Relaxed point defects in Si3N8Ge3 (P-6)

Each is one defect in a periodic cell, named by the atoms that it adds and removes. Nearby atoms may have rearranged, and its site needn't be the most stable one. Unless it was free, the lattice is the bulk crystal's, which may come from another functional.

N in place of one Si atom (Ge18N49Si17, charge -1), loosely relaxed in r2SCAN:
84
Lattice="3.9102 -6.7727 5.9804 -7.8205 0 5.9804 -3.9102 -6.7727 -5.9804" pbc="T T T"
N -2.418 -9.23 -1.854
Ge -4.139 -9.47 -1.548
N -6.498 -7.041 -1.511
Ge -1.443 -5.739 -1.479
Ge -6.139 -5.219 -1.499
N -2.851 -4.485 -1.467
N -1.281 -11.538 0.005
N -4.966 -8.829 -0.024
N -1.319 -8.298 0.041
Si -6.445 -7.951 -0.018
N -1.173 -6.804 0.048
N -9.375 -6.646 -0.025
N -5.197 -4.754 0
Si -3.644 -3.987 0.009
N -3.902 -2.269 0.021
N -1.126 -2.126 -0.004
N -0.063 -8.879 0.054
Ge -2.236 -11.95 1.5
N -3.928 -11.262 1.511
Ge -4.072 -9.414 1.472
N -6.48 -7.039 1.479
Ge -1.408 -5.687 1.528
Ge -9.322 -5.624 1.491
Ge -6.15 -5.216 1.487
N -7.85 -4.518 1.503
N -2.862 -4.491 1.489
N 0.006 -4.512 1.529
Ge -0.232 -2.681 1.497
N -2.331 -8.993 1.676
N -7.817 -9.011 2.95
Si -9.466 -8.458 2.906
N -1.248 -11.576 3.003
Si -7.574 -10.714 2.983
Si 0.263 -10.748 3.017
N -5.012 -8.87 2.971
Si -6.461 -7.953 2.97
Si 1.371 -7.931 3.029
N -9.412 -6.709 2.967
N -1.53 -6.702 3.027
N -5.203 -4.749 2.976
Si -3.659 -3.974 2.978
N -3.94 -2.258 2.967
N -1.185 -2.144 2.955
Si -5.545 -1.61 2.983
Si -2.588 -1.173 2.966
N 0.037 -9.035 3.053
Si -1.592 -8.428 3.057
Ge -5.397 -12.348 4.485
N -3.918 -11.264 4.49
N -6.791 -11.092 4.51
Ge -4.148 -9.441 4.471
N -6.44 -7.036 4.467
N 1.355 -7.005 4.499
Ge -1.496 -5.655 4.513
Ge -6.13 -5.206 4.477
Ge 1.651 -5.11 4.476
N -7.845 -4.551 4.5
N -0.079 -4.539 4.544
N -2.901 -4.431 4.48
Ge -8.074 -2.723 4.493
N -6.32 -2.089 4.457
N -2.388 -8.862 4.554
N -3.905 -2.24 5.944
Si -5.517 -1.6 5.917
Si -7.637 -10.681 5.99
N -5.053 -8.887 5.977
Si -1.606 -8.408 6.021
Si -6.437 -7.865 5.996
Si 1.352 -7.929 5.975
N -1.571 -6.689 6.015
N -5.191 -4.755 5.975
Si -3.664 -3.952 5.973
N -6.306 -2.075 7.354
N -6.796 -11.131 7.465
Ge -4.172 -9.47 7.477
N -2.414 -8.864 7.49
N -6.426 -7.03 7.508
N 1.323 -7.019 7.467
Ge -1.461 -5.602 7.478
Ge -6.113 -5.202 7.488
N -2.874 -4.394 7.465
N -5.016 -8.89 8.982
N -1.568 -6.65 8.981
N -5.123 -4.846 8.967

N in place of one Si atom (Ge18N49Si17, charge -3), loosely relaxed in r2SCAN:
84
Lattice="3.9102 -6.7727 5.9804 -7.8205 0 5.9804 -3.9102 -6.7727 -5.9804" pbc="T T T"
N -2.394 -9.453 -1.909
Ge -4.136 -9.48 -1.522
N -6.471 -7.019 -1.504
Ge -6.112 -5.189 -1.503
N -2.904 -4.394 -1.488
Ge -1.519 -5.713 -1.222
N -1.229 -11.57 -0.012
N -5.058 -8.907 -0.018
Si -6.472 -7.942 -0.01
N -9.281 -6.64 0.014
N -5.192 -4.728 0.008
Si -3.651 -3.92 0.006
N -1.106 -2.099 0
N -1.475 -7.348 0.099
N -2.473 -8.071 0.321
Ge -1.399 -5.564 1.301
Ge -2.192 -11.971 1.46
N -3.898 -11.287 1.547
Ge -4.22 -9.487 1.498
N -6.466 -7.044 1.499
Ge -6.143 -5.21 1.495
N -7.841 -4.526 1.515
N -2.891 -4.368 1.502
Ge -0.186 -2.639 1.512
N -2.541 -8.722 1.583
Ge -9.293 -5.683 1.608
N 0.069 -4.443 1.647
N -7.801 -9.058 2.922
N -1.525 -6.604 2.902
N -1.287 -11.488 2.977
Si -7.52 -10.76 2.978
Si 0.265 -10.712 2.988
N 0.019 -8.992 2.983
N -5.065 -8.913 3.012
Si -9.433 -8.482 2.98
Si -1.567 -8.314 2.968
Si -6.495 -7.958 3.012
Si 1.367 -7.883 2.998
N -5.201 -4.739 2.984
Si -3.666 -3.95 2.977
N -3.917 -2.233 3
N -1.127 -2.065 2.977
Si -5.518 -1.609 2.976
Si -2.568 -1.157 2.968
N -9.389 -6.729 3.13
Ge -1.504 -5.652 4.439
Ge 1.669 -4.898 4.435
Ge -5.332 -12.379 4.491
N -6.753 -11.237 4.464
N -3.885 -11.25 4.502
Ge -4.113 -9.423 4.48
N -2.35 -8.831 4.452
N -6.458 -7.041 4.488
N 1.355 -6.952 4.465
Ge -6.143 -5.222 4.48
N -7.839 -4.544 4.472
N -2.903 -4.418 4.463
Ge -8.071 -2.723 4.488
N -6.317 -2.048 4.456
N -0.116 -4.54 4.643
Si 1.369 -7.886 5.923
N -3.913 -2.24 5.941
Si -5.511 -1.58 5.931
Si -7.53 -10.724 5.987
N -7.6 -9.121 5.985
N 0.009 -8.981 5.974
N -4.845 -8.722 5.982
Si -1.607 -8.389 5.97
Si -6.447 -7.998 5.989
N -1.607 -6.679 5.967
N -5.185 -4.735 5.962
Si -3.653 -3.949 5.959
Ge -1.441 -5.628 7.448
N -2.829 -4.396 7.435
N -6.284 -1.99 7.385
N -6.781 -11.264 7.515
Ge -4.142 -9.466 7.479
N -2.367 -8.877 7.476
N -6.444 -7.024 7.458
N 1.335 -7.021 7.457
Ge -6.095 -5.215 7.478
N -5.055 -4.906 8.929
N -5.014 -8.87 8.972
N -1.498 -6.662 8.959

N in place of one Si atom (Ge18N49Si17, charge -5), loosely relaxed in r2SCAN:
84
Lattice="3.9102 -6.7727 5.9804 -7.8205 0 5.9804 -3.9102 -6.7727 -5.9804" pbc="T T T"
N -2.379 -9.324 -1.814
Ge -4.135 -9.456 -1.488
N -6.436 -7.043 -1.472
Ge -6.035 -5.222 -1.483
N -2.729 -4.328 -1.448
Ge -1.43 -5.786 -1.294
N -1.187 -11.573 0.008
N -5.308 -9.265 -0.025
Si -6.482 -8.02 -0.021
N -9.298 -6.639 -0.02
N -5.122 -4.699 0.016
Si -3.56 -3.898 0.017
N -3.839 -2.187 0.042
N -1.058 -2.051 0.011
N -3.452 -7.739 0.084
N -2.931 -6.681 0.059
Ge -1.445 -5.741 1.329
Ge -4.079 -9.353 1.423
N -3.974 -11.249 1.461
N -6.419 -7.064 1.464
Ge -9.257 -5.656 1.544
Ge -6.084 -5.223 1.475
N -7.785 -4.528 1.456
N -2.783 -4.323 1.513
Ge -0.207 -2.689 1.526
Ge -2.181 -11.558 1.553
N 0.027 -4.505 1.565
N -2.309 -9.451 1.857
N -7.777 -9.051 2.922
N -1.584 -6.769 2.932
Si -2.531 -1.105 2.941
Si -7.538 -10.761 2.981
Si 0.383 -10.74 3.04
N -4.965 -8.824 2.977
Si -9.431 -8.475 2.985
Si -1.54 -8.517 2.999
Si -6.448 -7.962 2.994
Si 1.403 -7.904 3.009
N -9.335 -6.723 3.022
N -5.149 -4.74 2.964
Si -3.608 -3.936 2.968
N -3.884 -2.219 3.017
N -1.119 -2.07 2.985
Si -5.489 -1.602 3.001
N -1.086 -11.662 3.054
N 0.104 -9.034 3.051
N -3.826 -11.27 4.448
Ge -4.044 -9.43 4.44
Ge -1.481 -5.703 4.421
N -7.796 -4.52 4.401
Ge -5.309 -12.361 4.468
N -6.729 -11.192 4.466
N -6.424 -7.027 4.471
N 1.401 -6.969 4.483
Ge -6.108 -5.2 4.467
Ge 1.687 -5.024 4.49
N -0.08 -4.562 4.491
N -2.901 -4.477 4.452
Ge -8.064 -2.721 4.49
N -6.312 -2.042 4.461
N -2.283 -8.888 4.56
N -3.961 -2.253 5.944
Si -5.538 -1.585 5.943
Si -7.536 -10.645 5.981
N -7.665 -9.029 5.975
N -4.85 -8.772 5.952
Si -1.552 -8.394 6.021
Si -6.433 -7.988 5.975
Si 1.415 -7.826 6.011
N -1.59 -6.688 5.974
N -5.164 -4.747 5.965
Si -3.613 -3.952 5.962
Ge -1.435 -5.62 7.44
N -6.292 -2.036 7.396
N -6.706 -11.18 7.494
Ge -4.106 -9.468 7.459
N -2.338 -8.869 7.508
N -6.415 -7.033 7.469
N 1.366 -6.915 7.488
Ge -6.107 -5.205 7.475
N -2.892 -4.468 7.463
N -4.957 -8.845 8.955
N -1.502 -6.656 8.96
N -5.098 -4.868 8.955

N in place of one Si atom (Ge18N49Si17, charge -7), loosely relaxed in r2SCAN:
84
Lattice="3.9102 -6.7727 5.9804 -7.8205 0 5.9804 -3.9102 -6.7727 -5.9804" pbc="T T T"
N -2.347 -9.446 -1.871
N -6.475 -7.024 -1.484
Ge -6.03 -5.225 -1.494
N -2.762 -4.365 -1.449
Ge -4.119 -9.313 -1.347
Ge -1.554 -5.906 -1.181
N -1.166 -11.536 0.004
N -5.624 -9.46 -0.008
Si -6.49 -7.984 -0.012
N -3.855 -7.803 -0.004
N -2.69 -7.066 0.007
N -9.359 -6.619 0.011
N -5.14 -4.701 0.015
Si -3.573 -3.914 0.016
N -3.833 -2.196 0.041
N -1.069 -2.077 0.033
Ge -1.544 -5.857 1.222
Ge -4.071 -9.283 1.312
N -7.796 -4.527 1.448
Ge -2.176 -11.458 1.542
N -3.969 -11.212 1.47
N -6.468 -7.038 1.487
Ge -6.092 -5.218 1.487
N -2.818 -4.372 1.503
Ge -9.256 -5.672 1.602
N 0.023 -4.552 1.588
Ge -0.226 -2.742 1.571
N -2.3 -9.439 1.869
N -7.74 -9.064 2.907
N -4.929 -8.791 2.938
N -1.569 -6.772 2.895
Si -2.524 -1.105 2.94
N -1.087 -11.642 3.044
Si -7.501 -10.784 2.973
Si 0.384 -10.724 3.047
Si -9.405 -8.524 2.969
Si -1.517 -8.51 2.991
Si -6.422 -7.951 2.996
Si 1.426 -7.864 3.028
N -5.178 -4.71 2.968
Si -3.616 -3.958 2.962
N -3.877 -2.232 3.013
N -1.09 -2.037 3.033
Si -5.484 -1.609 3.009
N 0.128 -9.018 3.055
N -9.364 -6.77 3.08
N -3.818 -11.262 4.447
Ge -4.028 -9.42 4.403
Ge -1.444 -5.677 4.382
N -7.813 -4.563 4.4
N -2.906 -4.52 4.408
Ge -5.294 -12.363 4.483
N -6.699 -11.182 4.473
N -6.387 -7.02 4.476
N 1.406 -6.934 4.487
Ge -6.089 -5.167 4.514
Ge 1.686 -4.763 4.458
Ge -8.087 -2.772 4.506
N -6.349 -2.022 4.453
N -2.268 -8.884 4.552
N -0.106 -4.487 4.555
N -4.82 -8.773 5.936
N -1.557 -6.681 5.95
N -4.025 -2.165 5.94
Si -5.595 -1.571 5.946
Si -7.5 -10.643 5.991
N -7.617 -9.029 5.978
Si -1.537 -8.384 6.014
Si -6.395 -7.971 5.977
Si 1.422 -7.805 5.995
N -5.089 -4.672 5.965
Si -3.37 -3.779 5.956
Ge -1.394 -5.622 7.433
Ge -6.069 -5.175 7.445
N -6.323 -2.032 7.408
N -6.693 -11.183 7.517
Ge -4.106 -9.462 7.462
N -2.335 -8.857 7.503
N -6.363 -7.024 7.464
N 1.362 -6.921 7.487
N -2.873 -4.524 7.489
N -5.06 -4.88 8.947
N -4.959 -8.855 8.964
N -1.472 -6.662 8.968

N in place of one Si atom (Ge18N49Si17, charge -2, atomic moments summing to 0.7 μB), loosely relaxed in r2SCAN:
84
Lattice="3.9102 -6.7727 5.9804 -7.8205 0 5.9804 -3.9102 -6.7727 -5.9804" pbc="T T T"
N -2.364 -9.37 -1.807
Ge -4.119 -9.468 -1.54
N -6.468 -7.035 -1.514
Ge -6.117 -5.206 -1.507
N -2.872 -4.449 -1.479
Ge -1.503 -5.739 -1.423
N -1.198 -11.62 -0.008
N -5.056 -8.935 -0.042
Si -6.463 -7.961 -0.025
N -9.304 -6.674 -0.007
N -5.19 -4.742 0.004
Si -3.648 -3.957 0.008
N -1.114 -2.12 -0.012
N -1.533 -6.732 0.174
N -2.604 -7.612 0.374
Ge -4.143 -9.432 1.449
Ge -2.17 -11.996 1.463
N -3.853 -11.249 1.542
N -2.494 -8.526 1.464
N -6.459 -7.059 1.479
Ge -9.299 -5.69 1.544
Ge -6.141 -5.23 1.49
N -2.879 -4.405 1.514
Ge -0.2 -2.641 1.494
Ge -1.401 -5.537 1.569
N -7.841 -4.546 1.551
N 0.06 -4.464 1.565
N -7.79 -9.068 2.907
N -1.274 -11.496 2.981
Si -7.523 -10.768 2.975
Si 0.278 -10.73 2.986
N 0.018 -9.019 3.003
N -5.016 -8.905 2.972
Si -9.426 -8.522 2.971
Si -1.557 -8.318 2.955
Si -6.469 -7.981 2.981
Si 1.37 -7.912 2.997
N -9.4 -6.768 3.047
N -1.482 -6.618 3.024
N -5.215 -4.753 2.989
Si -3.68 -3.965 2.996
N -3.925 -2.254 2.99
N -1.137 -2.095 2.961
Si -5.53 -1.62 2.967
Si -2.575 -1.174 2.965
N -2.36 -8.833 4.435
N -6.326 -2.086 4.448
Ge -5.347 -12.388 4.489
N -3.891 -11.268 4.521
N -6.744 -11.209 4.465
Ge -4.124 -9.44 4.469
N -6.468 -7.074 4.467
N 1.358 -6.982 4.467
Ge -1.483 -5.635 4.533
Ge -6.14 -5.264 4.487
Ge 1.689 -4.989 4.459
N -2.905 -4.442 4.474
Ge -8.078 -2.749 4.484
N -7.861 -4.59 4.574
N -0.076 -4.531 4.598
Si 1.364 -7.91 5.93
N -3.91 -2.257 5.932
Si -5.512 -1.617 5.925
Si -7.545 -10.695 5.98
N -7.72 -9.086 6.005
N 0.014 -9.02 5.969
N -4.899 -8.774 5.97
Si -1.602 -8.408 5.964
Si -6.501 -8.021 5.981
N -1.559 -6.691 6.01
N -5.187 -4.754 5.963
Si -3.653 -3.965 5.969
N -2.83 -4.421 7.441
N -6.282 -2.053 7.384
N -6.768 -11.247 7.502
Ge -4.152 -9.484 7.465
N -2.378 -8.889 7.462
N -6.459 -7.048 7.464
N 1.328 -7.036 7.456
Ge -1.405 -5.608 7.474
Ge -6.086 -5.25 7.471
N -5.077 -4.895 8.932
N -5.021 -8.909 8.969
N -1.491 -6.669 8.963

N in place of one Si atom (Ge18N49Si17, charge -4, atomic moments summing to 0.7 μB), loosely relaxed in r2SCAN:
84
Lattice="3.9102 -6.7727 5.9804 -7.8205 0 5.9804 -3.9102 -6.7727 -5.9804" pbc="T T T"
N -2.425 -9.184 -1.746
Ge -4.142 -9.544 -1.527
N -6.415 -7.049 -1.47
Ge -6.05 -5.218 -1.484
N -2.737 -4.317 -1.461
Ge -1.382 -5.694 -1.313
N -1.187 -11.598 0.002
N -5.194 -9.187 -0.021
Si -6.448 -8.011 -0.011
N -9.28 -6.638 -0.01
N -3.091 -6.549 0.047
N -5.141 -4.678 0.011
Si -3.572 -3.898 0.009
N -1.055 -2.058 0.005
N -3.369 -7.638 0.186
Ge -1.379 -5.644 1.327
Ge -2.181 -11.71 1.536
N -3.971 -11.353 1.461
Ge -4.128 -9.519 1.484
N -6.402 -7.06 1.471
Ge -9.257 -5.645 1.547
Ge -6.086 -5.216 1.478
N -7.785 -4.523 1.465
N -2.776 -4.311 1.503
Ge -0.184 -2.653 1.516
N 0.071 -4.466 1.561
N -2.361 -9.435 1.814
N -7.799 -9.034 2.939
N -1.591 -6.754 2.875
N -1.104 -11.668 3.046
Si -7.541 -10.739 2.993
Si 0.361 -10.742 3.022
N 0.072 -9.039 3.025
N -5.007 -8.883 2.987
Si -1.576 -8.514 2.954
Si -9.444 -8.435 3.017
Si -6.457 -7.963 2.997
Si 1.384 -7.929 2.989
N -9.313 -6.687 3.049
N -5.131 -4.745 2.961
Si -3.596 -3.931 2.968
N -3.884 -2.221 3.016
N -1.14 -2.12 2.974
Si -5.489 -1.613 3.003
Si -2.527 -1.126 2.956
N -3.838 -11.273 4.446
Ge -1.488 -5.721 4.398
N -7.76 -4.49 4.41
Ge -5.321 -12.363 4.474
N -6.737 -11.192 4.471
Ge -4.056 -9.434 4.454
N -2.298 -8.877 4.532
N -6.419 -7.024 4.47
N 1.392 -7.012 4.478
Ge -6.082 -5.203 4.464
Ge 1.706 -5.13 4.496
N -0.051 -4.613 4.475
N -2.871 -4.456 4.456
Ge -8.044 -2.69 4.484
N -6.29 -2.048 4.476
Si -7.546 -10.644 5.98
N -7.678 -9.026 5.977
N 0.06 -8.965 6.016
N -4.856 -8.768 5.96
Si -1.567 -8.406 6.003
Si -6.44 -7.99 5.973
Si 1.411 -7.862 6.006
N -1.613 -6.7 5.953
N -5.148 -4.753 5.967
Si -3.614 -3.957 5.963
N -3.923 -2.255 5.952
Si -5.506 -1.581 5.956
Ge -1.481 -5.666 7.442
N -6.275 -2.005 7.415
N -6.717 -11.184 7.488
Ge -4.106 -9.466 7.458
N -2.338 -8.872 7.504
N -6.427 -7.027 7.468
N 1.386 -6.947 7.487
Ge -6.081 -5.208 7.478
N -2.88 -4.445 7.468
N -4.962 -8.845 8.953
N -1.523 -6.671 8.97
N -5.108 -4.84 8.969

N in place of one Si atom (Ge18N49Si17, charge -6, atomic moments summing to 0.6 μB), loosely relaxed in r2SCAN:
84
Lattice="3.9102 -6.7727 5.9804 -7.8205 0 5.9804 -3.9102 -6.7727 -5.9804" pbc="T T T"
N -2.36 -9.427 -1.85
N -6.453 -7.033 -1.477
Ge -6.033 -5.223 -1.492
Ge -4.141 -9.358 -1.396
N -2.746 -4.365 -1.443
Ge -1.479 -5.833 -1.228
N -1.166 -11.542 0.008
N -5.573 -9.443 -0.012
Si -6.511 -7.993 -0.015
N -3.795 -7.834 -0.004
N -2.842 -6.959 0.004
N -9.339 -6.629 0.006
N -5.136 -4.699 0.014
Si -3.572 -3.911 0.015
N -3.835 -2.197 0.037
N -1.069 -2.069 0.026
Ge -1.469 -5.785 1.265
Ge -4.104 -9.31 1.357
Ge -2.175 -11.459 1.543
N -3.971 -11.222 1.468
N -6.445 -7.048 1.475
Ge -6.09 -5.218 1.483
N -7.794 -4.528 1.457
N -2.797 -4.371 1.494
Ge -9.257 -5.669 1.587
N 0.04 -4.533 1.576
Ge -0.221 -2.72 1.554
N -2.315 -9.429 1.851
N -7.752 -9.06 2.912
N -1.557 -6.769 2.891
Si -2.53 -1.105 2.936
N -1.089 -11.636 3.047
Si -7.505 -10.778 2.978
Si 0.387 -10.728 3.046
N -4.946 -8.798 2.959
Si -9.414 -8.515 2.981
Si -1.526 -8.511 2.987
Si -6.435 -7.95 2.999
Si 1.417 -7.869 3.026
N -5.165 -4.722 2.962
Si -3.607 -3.961 2.96
N -3.875 -2.238 3.01
N -1.102 -2.048 3.014
Si -5.484 -1.615 3.006
N 0.12 -9.024 3.057
N -9.346 -6.757 3.075
N -3.822 -11.265 4.449
Ge -4.037 -9.423 4.421
Ge -1.448 -5.694 4.392
N -7.797 -4.547 4.408
N -2.895 -4.519 4.409
Ge -5.3 -12.364 4.483
N -6.701 -11.176 4.477
N -2.278 -8.879 4.547
N -6.405 -7.017 4.478
N 1.401 -6.933 4.487
Ge -6.073 -5.173 4.506
Ge 1.686 -4.832 4.469
N -0.101 -4.508 4.533
Ge -8.081 -2.75 4.501
N -6.338 -2.034 4.455
N -4.838 -8.779 5.945
N -4.013 -2.191 5.941
Si -5.584 -1.58 5.947
Si -7.507 -10.636 5.989
N -7.645 -9.018 5.98
Si -1.542 -8.391 6.013
Si -6.409 -7.972 5.979
Si 1.416 -7.805 6
N -1.561 -6.688 5.957
N -5.085 -4.688 5.965
Si -3.392 -3.816 5.958
Ge -1.397 -5.633 7.442
Ge -6.055 -5.183 7.449
N -6.316 -2.029 7.411
N -6.693 -11.179 7.512
Ge -4.109 -9.464 7.464
N -2.338 -8.863 7.502
N -6.383 -7.022 7.466
N 1.356 -6.92 7.488
N -2.866 -4.514 7.493
N -4.963 -8.852 8.964
N -1.472 -6.668 8.973
N -5.063 -4.877 8.952

N in place of one Si atom (Ge18N49Si17, charge -8, atomic moments summing to 0.7 μB), loosely relaxed in r2SCAN:
84
Lattice="3.9102 -6.7727 5.9804 -7.8205 0 5.9804 -3.9102 -6.7727 -5.9804" pbc="T T T"
N -2.35 -9.431 -1.895
N -6.47 -7.025 -1.487
Ge -6.02 -5.227 -1.494
Ge -4.132 -9.316 -1.35
N -2.748 -4.392 -1.444
Ge -1.531 -6.052 -1.174
N -1.165 -11.505 -0.001
N -5.661 -9.498 0.014
N -7.933 -8.923 -0.05
Si -6.463 -7.99 -0.009
N -3.949 -7.814 0.009
N -2.846 -7.033 0.046
N -9.366 -6.608 -0.023
N -5.14 -4.702 0.018
Si -3.554 -3.937 0.014
N -3.826 -2.208 0.039
N -1.062 -2.068 0.026
Ge -4.098 -9.302 1.312
Ge -1.559 -5.894 1.262
N -7.798 -4.532 1.438
Ge -2.166 -11.423 1.543
N -3.965 -11.22 1.482
N -6.463 -7.037 1.492
Ge -6.089 -5.217 1.492
N -2.819 -4.362 1.513
Ge -9.269 -5.673 1.571
Ge -0.221 -2.743 1.563
N 0.055 -4.528 1.651
N -2.31 -9.428 1.872
N -7.735 -9.063 2.899
N -4.937 -8.81 2.948
Si -9.409 -8.529 2.916
Si -2.521 -1.102 2.933
N -1.081 -11.635 3.041
Si -7.49 -10.779 2.975
Si -1.521 -8.521 3.013
Si -6.418 -7.946 2.999
Si 1.426 -7.86 3.028
N -9.417 -6.798 2.981
N -1.608 -6.795 2.959
N -5.171 -4.706 2.967
Si -3.613 -3.952 2.962
N -3.874 -2.225 3.012
N -1.09 -2.033 3.022
Si -5.478 -1.604 3.004
Si 0.405 -10.731 3.063
N 0.13 -9.022 3.054
N -3.811 -11.264 4.44
Ge -4.031 -9.425 4.411
Ge -1.449 -5.678 4.4
Ge 1.689 -4.704 4.449
N -7.781 -4.534 4.402
N -2.906 -4.516 4.41
N -6.344 -1.991 4.438
Ge -5.289 -12.358 4.463
N -6.686 -11.164 4.476
N -6.345 -7.011 4.472
N 1.404 -6.937 4.485
Ge -6.082 -5.145 4.518
Ge -8.072 -2.768 4.503
N -2.264 -8.917 4.57
N -0.107 -4.487 4.582
N -4.819 -8.775 5.944
Si -5.589 -1.558 5.924
Si -7.491 -10.621 5.992
N -7.612 -9.007 5.969
Si -1.528 -8.4 6.02
Si -6.387 -7.95 5.975
Si 1.424 -7.809 5.989
N -1.557 -6.694 5.96
N -5.067 -4.673 5.971
Si -3.366 -3.768 5.961
Ge -1.391 -5.626 7.429
N -6.318 -2.053 7.366
N -6.691 -11.163 7.509
Ge -4.106 -9.469 7.469
N -2.333 -8.862 7.506
N -6.351 -7.013 7.467
N 1.364 -6.925 7.479
Ge -6.063 -5.155 7.45
N -2.874 -4.537 7.496
N -4.959 -8.85 8.963
N -1.465 -6.658 8.956
N -5.043 -4.881 8.957

N in place of one Ge atom (Ge17N49Si18, charge +1), loosely relaxed in r2SCAN:
84
Lattice="3.9102 -6.7727 5.9804 -7.8205 0 5.9804 -3.9102 -6.7727 -5.9804" pbc="T T T"
Ge -4.131 -9.46 -1.486
N -2.373 -8.859 -1.492
N -6.454 -7.045 -1.462
Ge -1.52 -5.657 -1.469
Ge -6.189 -5.222 -1.394
N -2.994 -4.515 -1.402
N -1.252 -11.551 0.042
N -5.008 -8.876 0.006
Si -1.57 -8.433 0.005
Si -6.477 -7.958 0.037
N -9.306 -6.674 -0.004
N -1.495 -6.709 0.009
N -3.915 -2.261 0.021
N -1.116 -2.138 0.008
Si -3.685 -3.958 0.083
N -5.399 -4.631 0.309
Ge -2.223 -11.993 1.541
N -3.912 -11.279 1.515
Ge -4.125 -9.459 1.491
N -2.357 -8.885 1.498
N -6.628 -7.059 1.496
Ge -9.046 -5.687 1.509
Ge -1.427 -5.664 1.495
N -6.098 -4.859 1.495
N -7.486 -4.547 1.494
N -2.884 -4.491 1.501
N -0.006 -4.517 1.477
Ge -0.225 -2.697 1.503
N -5.411 -4.621 2.69
Si -3.682 -3.959 2.921
Si -7.583 -10.764 2.974
Si 0.276 -10.785 3.013
N -7.814 -9.053 2.996
N 0.038 -9.067 2.995
N -4.996 -8.863 2.978
Si -9.414 -8.409 2.993
Si -1.57 -8.428 2.988
Si -6.471 -7.959 2.952
Si 1.377 -7.969 2.976
N -9.32 -6.684 3.009
N -1.485 -6.703 2.985
N -3.916 -2.259 2.988
N -1.11 -2.132 2.998
Si -5.513 -1.582 2.992
Si -2.543 -1.177 3.006
N -1.287 -11.544 3.072
Ge -6.241 -5.232 4.37
N -7.906 -4.51 4.432
N -2.986 -4.513 4.407
Ge -5.379 -12.397 4.485
N -3.936 -11.268 4.525
N -6.794 -11.217 4.473
Ge -4.13 -9.448 4.469
N -2.364 -8.869 4.486
N -6.442 -7.06 4.456
N 1.378 -7.063 4.48
Ge -1.467 -5.626 4.453
Ge 1.701 -5.224 4.498
N -0.007 -4.511 4.493
Ge -8.058 -2.682 4.489
N -6.307 -2.064 4.478
N -5.266 -4.743 5.87
Si -3.71 -3.999 5.931
N -3.912 -2.283 5.942
Si -7.512 -10.777 6.009
N -7.778 -9.059 5.991
N -4.983 -8.91 5.987
Si -1.6 -8.359 5.97
Si -6.437 -7.966 5.974
Si 1.363 -7.954 5.985
N -1.504 -6.65 5.957
Si -5.508 -1.624 5.977
Ge -6.137 -5.227 7.431
N -2.92 -4.456 7.431
N -6.638 -11.228 7.511
Ge -4.067 -9.446 7.469
N -2.375 -8.76 7.472
N -6.447 -7.057 7.462
N 1.354 -7.054 7.487
Ge -1.462 -5.612 7.458
N -6.292 -2.083 7.473
N -4.994 -8.92 8.948
N -5.208 -4.77 8.949
N -1.495 -6.648 8.965

N in place of one Ge atom (Ge17N49Si18, charge -1), loosely relaxed in r2SCAN:
84
Lattice="3.9102 -6.7727 5.9804 -7.8205 0 5.9804 -3.9102 -6.7727 -5.9804" pbc="T T T"
Ge -4.169 -9.447 -1.488
N -2.425 -8.829 -1.494
N -6.48 -7.074 -1.467
Ge -1.505 -5.634 -1.545
N -2.948 -4.465 -1.456
Ge -6.135 -5.246 -1.341
N -1.298 -11.53 0.031
N -0.014 -9.048 -0.015
N -5.043 -8.895 0.023
Si -1.601 -8.397 -0.006
Si -6.523 -8.007 0.016
N -9.183 -6.716 0.024
N -1.538 -6.671 -0.026
Si -3.691 -3.958 0.037
N -1.131 -2.122 -0.005
N -5.238 -4.777 0.243
N -3.911 -11.282 1.519
Ge -4.135 -9.471 1.498
N -2.392 -8.84 1.495
N -6.702 -7.145 1.502
Ge -8.281 -6.055 1.507
Ge -1.471 -5.628 1.465
N -0.013 -4.518 1.456
N -7.311 -4.423 1.493
N -5.958 -4.438 1.49
N -2.829 -4.364 1.491
Ge -0.256 -2.701 1.493
Ge -2.211 -11.991 1.556
N -5.252 -4.773 2.743
Si -3.702 -3.956 2.932
Si -7.599 -10.817 3.002
Si 0.267 -10.776 2.953
N -7.852 -9.124 3.025
N -0.015 -9.039 3.028
N -5.035 -8.906 2.977
Si -9.428 -8.434 2.997
Si -1.603 -8.395 2.995
Si -6.517 -8.021 2.979
Si 1.33 -7.968 2.986
N -9.199 -6.722 2.981
N -1.516 -6.67 2.964
N -3.953 -2.247 2.978
N -1.133 -2.117 2.991
Si -5.545 -1.552 2.989
Si -2.584 -1.178 3.001
N -1.307 -11.542 3.092
Ge -6.175 -5.268 4.309
Ge -1.472 -5.611 4.447
N -7.857 -4.522 4.395
N -2.959 -4.487 4.422
N -6.818 -11.247 4.51
Ge -4.15 -9.461 4.487
N -2.415 -8.805 4.492
N -6.485 -7.089 4.459
N 1.336 -7.052 4.486
Ge 1.673 -5.221 4.505
N -0.023 -4.491 4.469
Ge -8.077 -2.699 4.476
N -6.346 -2.026 4.477
Ge -5.368 -12.384 4.56
N -3.908 -11.276 4.575
N -5.256 -4.81 5.869
Si -3.721 -4.038 5.937
N -3.948 -2.343 5.931
N -0.036 -9.019 6.002
N -5.027 -8.898 5.979
Si -1.629 -8.334 5.984
Si -6.489 -7.979 5.969
Si 1.331 -7.95 5.987
N -1.476 -6.625 5.956
Si -5.525 -1.648 5.97
Si -7.532 -10.781 6.076
Ge -6.153 -5.245 7.42
N -2.932 -4.485 7.448
N -6.728 -11.174 7.511
Ge -4.129 -9.443 7.473
N -2.469 -8.617 7.476
N -6.491 -7.067 7.461
N 1.339 -7.047 7.488
Ge -1.46 -5.616 7.482
N -6.314 -2.099 7.472
N -5.227 -4.812 8.95
N -5.03 -8.889 8.964
N -1.473 -6.62 9.009
